Relaxed structures: F-43m ZnS(110) on Cmm2 V2MoO8(010)

3 cells of ZnS(110) on 4 of V2MoO8(010), with [1-10] along [100]; the film is strained by −0.7% and −3.8% in the plane and +1.5% along its normal. The learned potential PET-MAD placed the film on the substrate, for up to three pairs of terminations. DFT then relaxed up to 6 Å on each side of the interface, with the rest of the substrate held and the rest of the film rigid, and the same atoms of each slab alone.

The interface (12 Mo, 96 O, 30 S, 24 V and 30 Zn atoms), relaxed in r2SCAN+rVV10:
192
Lattice="3.6542 0 0 0 15.9965 0 0 0 60.48" pbc="T T F"
O 1.704 3.449 6.96
O 1.704 7.449 6.96
O 1.704 11.448 6.96
O 1.704 15.447 6.96
O 3.588 1.367 7.128
O 3.588 5.366 7.128
O 3.588 9.365 7.128
O 3.588 13.364 7.128
V 0.068 3.779 7.365
V 0.068 7.778 7.365
V 0.068 11.777 7.365
V 0.068 15.776 7.365
O 3.653 3.598 9.1
O 3.653 7.597 9.1
O 3.653 11.597 9.1
O 3.653 15.596 9.1
O 3.568 1.61 10.971
O 1.772 3.528 10.978
Mo 3.525 3.913 10.97
O 3.568 5.609 10.971
O 1.772 7.527 10.978
Mo 3.525 7.912 10.97
O 3.568 9.608 10.971
O 1.772 11.526 10.978
Mo 3.525 11.911 10.97
O 3.568 13.607 10.971
O 1.772 15.525 10.978
Mo 3.525 15.91 10.97
O 0 3.604 12.836
O 0 7.604 12.836
O 0 11.603 12.836
O 0 15.602 12.836
O 0 1.577 14.56
V 0 3.973 14.568
O 0 5.576 14.56
V 0 7.972 14.568
O 0 9.575 14.56
V 0 11.971 14.568
O 0 13.575 14.56
V 0 15.97 14.568
O 1.827 3.65 14.97
O 1.827 7.649 14.97
O 1.827 11.648 14.97
O 1.827 15.647 14.97
O 0 3.65 16.548
O 0 7.649 16.548
O 0 11.648 16.548
O 0 15.647 16.548
V 1.827 3.973 16.95
V 1.827 7.972 16.95
V 1.827 11.971 16.95
V 1.827 15.97 16.95
O 1.827 1.577 16.958
O 1.827 5.576 16.958
O 1.827 9.575 16.958
O 1.827 13.575 16.958
O 1.827 3.604 18.682
O 1.827 7.604 18.682
O 1.827 11.603 18.682
O 1.827 15.602 18.682
O 1.827 1.603 20.559
O 0 3.535 20.559
Mo 1.827 3.897 20.559
O 1.827 5.603 20.559
O 0 7.534 20.559
Mo 1.827 7.896 20.559
O 1.827 9.602 20.559
O 0 11.533 20.559
Mo 1.827 11.895 20.559
O 1.827 13.601 20.559
O 0 15.532 20.559
Mo 1.827 15.894 20.559
O 1.827 3.604 22.435
O 1.827 7.604 22.435
O 1.827 11.603 22.435
O 1.827 15.602 22.435
O 1.827 1.577 24.16
V 1.827 3.973 24.168
O 1.827 5.576 24.16
V 1.827 7.972 24.168
O 1.827 9.575 24.16
V 1.827 11.971 24.168
O 1.827 13.575 24.16
V 1.827 15.97 24.168
O 0 3.65 24.57
O 0 7.649 24.57
O 0 11.648 24.57
O 0 15.647 24.57
O 1.827 3.65 26.147
O 1.827 7.649 26.147
O 1.827 11.648 26.147
O 1.827 15.647 26.147
V 0 3.973 26.549
V 0 7.972 26.549
V 0 11.971 26.549
V 0 15.97 26.549
O 0 1.577 26.557
O 0 5.576 26.557
O 0 9.575 26.557
O 0 13.575 26.557
O 0 3.604 28.281
O 0 7.604 28.281
O 0 11.603 28.281
O 0 15.602 28.281
O 3.49 5.694 29.963
O 3.555 13.552 29.971
O 1.795 3.493 30.116
Mo 3.506 4.013 30.14
O 1.758 7.543 30.142
Mo 3.511 15.759 30.125
Mo 0.021 7.897 30.182
O 3.616 9.605 30.24
O 1.78 11.452 30.156
Mo 3.513 11.858 30.155
O 1.766 15.441 30.184
O 3.6 1.434 30.452
O 0.169 4.077 31.967
O 3.457 7.516 32.029
O 0.04 11.802 32.038
O 0.004 14.981 31.96
O 2.144 2.565 32.819
V 0.566 2.779 33.197
O 0.212 0.996 33.413
O 1.493 6.47 33.622
V 3.649 15.356 33.605
V 3.033 7.072 33.728
O 1.949 11.437 33.831
V 0.33 11.885 33.801
O 1.996 15.175 34.086
O 0.25 13.446 34.289
O 2.834 8.507 34.504
O 0.589 3.388 34.724
S 3.353 5.851 35.932
Zn 2.007 9.521 36.018
S 0.169 10.891 36.04
Zn 1.545 4.444 36.065
S 0.11 0.389 36.221
Zn 1.936 15.127 36.297
Zn 3.554 6.966 37.946
Zn 0.083 12.223 37.942
Zn 3.643 1.73 38.039
S 1.807 3.12 37.959
S 1.74 8.341 37.977
S 1.907 13.583 37.969
S 0.004 0.353 39.907
Zn 1.81 4.327 39.914
S 3.636 5.712 39.887
Zn 1.812 9.623 39.899
S 3.642 11.002 39.9
Zn 1.835 14.947 39.869
Zn 3.645 1.637 41.821
S 1.818 3.022 41.821
Zn 3.645 6.969 41.821
S 1.818 8.355 41.821
Zn 3.645 12.301 41.821
S 1.818 13.687 41.821
S 3.645 0.356 43.748
Zn 1.818 4.303 43.749
S 3.645 5.689 43.748
Zn 1.818 9.635 43.749
S 3.645 11.021 43.748
Zn 1.818 14.967 43.749
Zn 3.645 1.637 45.676
S 1.818 3.022 45.676
Zn 3.645 6.969 45.676
S 1.818 8.355 45.676
Zn 3.645 12.301 45.676
S 1.818 13.687 45.676
S 3.645 0.356 47.604
Zn 1.818 4.303 47.604
S 3.645 5.689 47.604
Zn 1.818 9.635 47.604
S 3.645 11.021 47.604
Zn 1.818 14.967 47.604
Zn 3.644 1.65 49.498
Zn 3.644 6.982 49.498
Zn 3.644 12.314 49.498
S 1.817 3.045 49.555
S 1.817 8.377 49.555
S 1.817 13.709 49.555
S 3.643 0.351 51.42
S 3.643 5.683 51.42
S 3.643 11.015 51.42
Zn 1.817 4.287 51.55
Zn 1.817 9.62 51.55
Zn 1.817 14.952 51.55
Zn 3.639 2.015 52.935
Zn 3.639 7.348 52.935
Zn 3.639 12.68 52.935
S 1.813 3.128 53.535
S 1.813 8.46 53.535
S 1.813 13.792 53.535

The strained slab of F-43m ZnS(110) alone (30 S and 30 Zn atoms), relaxed in r2SCAN+rVV10:
60
Lattice="3.6542 0 0 0 15.9965 0 0 0 30.72" pbc="T T F"
S 3.648 0.509 6.537
S 3.646 5.843 6.537
S 3.646 11.173 6.536
Zn 1.819 4.733 7.139
Zn 1.819 10.063 7.138
Zn 1.82 15.396 7.139
Zn 3.651 1.669 8.523
Zn 3.65 7.002 8.522
Zn 3.65 12.332 8.522
S 1.823 3.066 8.654
S 1.823 8.397 8.654
S 1.823 13.729 8.654
S 3.65 0.426 10.52
S 3.651 5.758 10.518
S 3.65 11.089 10.52
Zn 1.824 4.365 10.575
Zn 1.823 9.695 10.575
Zn 1.823 15.028 10.574
Zn 3.651 1.681 12.47
S 1.824 3.067 12.469
Zn 3.651 7.013 12.47
S 1.824 8.399 12.469
Zn 3.651 12.345 12.47
S 1.824 13.731 12.469
S 3.651 0.401 14.397
Zn 1.824 4.347 14.397
S 3.651 5.733 14.397
Zn 1.824 9.679 14.397
S 3.651 11.065 14.397
Zn 1.824 15.011 14.397
Zn 3.651 1.681 16.325
S 1.824 3.067 16.324
Zn 3.651 7.013 16.325
S 1.824 8.399 16.324
Zn 3.651 12.345 16.325
S 1.824 13.731 16.324
S 3.651 0.401 18.252
Zn 1.824 4.347 18.253
S 3.651 5.733 18.252
Zn 1.824 9.679 18.253
S 3.651 11.065 18.252
Zn 1.824 15.011 18.253
Zn 3.65 1.694 20.146
Zn 3.65 7.026 20.146
Zn 3.65 12.358 20.146
S 1.823 3.089 20.203
S 1.823 8.421 20.203
S 1.823 13.753 20.203
S 3.649 0.395 22.069
S 3.649 5.727 22.069
S 3.649 11.059 22.069
Zn 1.823 4.332 22.199
Zn 1.823 9.664 22.199
Zn 1.823 14.996 22.199
Zn 3.645 2.059 23.584
Zn 3.645 7.392 23.584
Zn 3.645 12.724 23.584
S 1.819 3.172 24.184
S 1.819 8.504 24.184
S 1.819 13.836 24.184
